Relaxed surfaces of La2RuAl3 (P63/mmc)

Miller indices refer to the conventional cell with roughly a = 5.7 Å, c = 9.0 Å. A slab's termination, or an adsorbate's site, needn't be the most stable one. Unless it was free, the lattice is the bulk crystal's, which may come from another functional.

A (10-10) slab (18 Al, 12 La and 6 Ru atoms), relaxed in r2SCAN:
36
Lattice="5.7213 0 0 0 8.9558 0 0 0 28.8527" pbc="T T F"
La 0 4.937 7.764
La 0 8.497 7.764
Al 2.861 6.717 7.871
Al 1.539 2.239 8.737
Al 4.182 2.239 8.737
Ru 2.861 0.034 9.502
Ru 2.861 4.443 9.502
Al 1.509 6.717 10.141
Al 4.212 6.717 10.141
Al 2.861 2.239 11.041
La 0 0.427 11.152
La 0 4.051 11.152
La 2.861 4.918 12.747
La 2.861 8.516 12.747
Al 0 6.717 12.878
Al 1.345 2.239 13.667
Al 4.376 2.239 13.667
Ru 0 0 14.426
Ru 0 4.478 14.426
Al 1.345 6.717 15.186
Al 4.376 6.717 15.186
Al 0 2.239 15.975
La 2.861 0.44 16.106
La 2.861 4.038 16.106
La 0 4.905 17.701
La 0 8.529 17.701
Al 2.861 6.717 17.811
Al 1.509 2.239 18.711
Al 4.212 2.239 18.711
Ru 2.861 4.512 19.351
Ru 2.861 8.921 19.351
Al 1.539 6.717 20.116
Al 4.182 6.717 20.116
Al 2.861 2.239 20.982
La 0 0.459 21.089
La 0 4.019 21.089

A (11-20) slab (24 Al, 16 La and 8 Ru atoms), relaxed in r2SCAN:
48
Lattice="8.9558 0 0 0 9.9096 0 0 0 26.897" pbc="T T F"
Al 2.239 4.338 8.049
Al 6.717 5.571 8.049
La 0.426 1.876 8.994
La 4.052 1.876 8.994
La 4.904 8.033 8.994
La 8.529 8.033 8.994
Al 6.717 3.448 9.426
Al 2.239 6.461 9.426
Ru 0 4.955 9.452
Ru 4.478 4.955 9.452
Al 6.717 0.785 10.463
Al 2.239 9.124 10.463
Al 2.239 4.163 10.704
Al 6.717 5.747 10.704
Ru 0 0 11.804
Ru 4.478 0 11.804
Al 2.239 1.53 11.83
Al 6.717 8.379 11.83
La 4.894 3.312 12.142
La 8.54 3.312 12.142
La 0.416 6.598 12.142
La 4.062 6.598 12.142
Al 6.717 0.733 13.193
Al 2.239 9.177 13.193
Al 2.239 4.222 13.704
Al 6.717 5.687 13.704
La 0.416 1.643 14.755
La 4.062 1.643 14.755
La 4.894 8.267 14.755
La 8.54 8.267 14.755
Al 6.717 3.425 15.067
Ru 0 4.955 15.093
Ru 4.478 4.955 15.093
Al 2.239 6.485 15.067
Al 6.717 0.792 16.193
Al 2.239 9.118 16.193
Al 2.239 4.169 16.434
Al 6.717 5.74 16.434
Ru 0 0 17.445
Ru 4.478 0 17.445
Al 2.239 1.506 17.471
Al 6.717 8.403 17.471
La 4.904 3.079 17.903
La 8.529 3.079 17.903
La 0.426 6.831 17.903
La 4.052 6.831 17.903
Al 6.717 0.616 18.848
Al 2.239 9.293 18.848

A (21-30) slab (36 Al, 24 La and 12 Ru atoms), relaxed in r2SCAN with the first 32 atoms held:
72
Lattice="8.9558 0 0 0 15.1371 0 0 0 27.9224" pbc="T T F"
Al 6.717 6.993 11.565
La 0.434 12.975 11.776
La 4.044 12.975 11.776
Al 2.239 5.476 11.857
Al 6.717 2.092 12.32
La 4.912 9.731 12.401
La 8.522 9.731 12.401
Al 2.239 0.576 12.612
Al 2.239 8.004 12.733
Ru 0 6.487 13.025
Ru 4.478 6.487 13.025
Al 6.717 4.971 13.317
Al 6.717 12.399 13.438
La 0.434 3.244 13.649
La 4.044 3.244 13.649
Al 2.239 10.882 13.73
Al 6.717 7.498 14.192
La 4.912 0 14.273
La 8.522 0 14.273
Al 2.239 5.982 14.484
Al 2.239 13.41 14.606
Ru 0 11.893 14.898
Ru 4.478 11.893 14.898
Al 6.717 10.377 15.189
Al 6.717 2.668 15.311
La 0.434 8.65 15.522
La 4.044 8.65 15.522
Al 2.239 1.151 15.603
La 4.912 5.406 16.146
La 8.522 5.406 16.146
Al 6.717 12.905 16.065
Al 2.239 11.388 16.357
Al 6.717 11.528 8.063
Al 2.239 10.007 8.293
La 4.927 14.208 8.595
La 8.507 14.208 8.595
Al 2.239 12.435 9.12
Ru 0.009 10.908 9.505
Ru 4.469 10.908 9.505
Al 6.717 9.5 9.644
Al 6.717 1.586 9.665
La 0.408 7.775 9.782
La 4.07 7.775 9.782
Al 2.239 0.041 10.018
La 4.913 4.162 10.457
La 8.521 4.162 10.457
Al 6.717 11.963 10.595
Al 2.239 2.535 10.895
Al 2.239 10.357 10.877
Ru 0.028 1.074 11.169
Ru 4.45 1.074 11.169
Al 6.717 14.725 11.391
Al 2.239 3.656 16.532
Ru 4.506 2.17 16.753
Ru 8.928 2.17 16.753
Al 6.717 0.709 17.027
Al 6.717 8.023 17.046
Al 2.239 6.418 17.328
La 0.435 14.219 17.465
La 4.043 14.219 17.465
Al 6.717 3.202 17.904
La 4.886 10.605 18.141
La 8.548 10.605 18.141
Al 2.239 1.658 18.258
Al 2.239 8.88 18.278
Ru 4.487 7.473 18.417
Ru 8.947 7.473 18.417
Al 6.717 5.946 18.802
La 0.449 4.173 19.328
La 4.029 4.173 19.328
Al 6.717 8.374 19.63
Al 2.239 6.853 19.86

A (11-22) slab (30 Al, 20 La and 10 Ru atoms), relaxed in r2SCAN:
60
Lattice="9.9096 0 0 0 10.6273 0 0 0 27.6935" pbc="T T F"
Al 1.425 5.689 8.049
La 7.409 7.252 8.349
La 7.959 1.766 8.608
La 1.871 2.455 9.092
Al 9.216 4.742 9.133
La 3.306 8.004 9.142
Al 0.652 10.047 9.125
Al 5.758 10.195 9.079
Al 4.15 4.825 9.173
Ru 9.817 7.416 9.273
Ru 5.2 2.132 9.43
Al 6.538 4.207 10.172
Al 8.284 9.521 10.324
La 3.309 0.224 11.13
La 1.645 5.607 11.314
Ru 9.871 0.685 11.416
Al 9.18 3.213 11.389
Al 4.184 3.416 11.412
Ru 4.998 6.026 11.359
Al 5.794 8.546 11.366
Al 0.727 8.723 11.397
La 6.584 1.14 11.79
La 8.258 6.342 11.758
Al 3.479 7.893 12.545
Al 1.586 2.541 12.554
La 6.613 4.101 13.622
La 8.222 9.441 13.647
Al 9.184 1.869 13.715
Ru 0 4.467 13.847
Al 5.761 7.207 13.755
Ru 4.955 9.781 13.847
Al 4.148 1.727 13.939
Al 0.726 7.065 13.978
La 1.687 10.12 14.046
La 3.297 4.833 14.072
Al 6.431 1.041 15.148
Al 8.324 6.393 15.139
La 1.651 2.592 15.935
La 3.326 7.795 15.904
Al 9.183 0.211 16.296
Al 4.115 0.388 16.327
Ru 4.912 2.909 16.334
Al 5.726 5.519 16.282
Al 0.729 5.721 16.305
Ru 0.039 8.249 16.278
La 8.264 3.328 16.38
La 6.6 8.71 16.563
Al 1.626 10.041 17.37
Al 3.371 4.727 17.522
Ru 4.709 6.802 18.263
Ru 0.093 1.518 18.42
Al 5.76 4.109 18.521
La 6.604 0.93 18.551
Al 0.693 4.192 18.56
La 8.039 6.48 18.601
Al 4.151 9.367 18.615
Al 9.258 9.515 18.568
La 1.951 7.169 19.085
La 2.5 1.683 19.344
Al 8.485 3.245 19.644
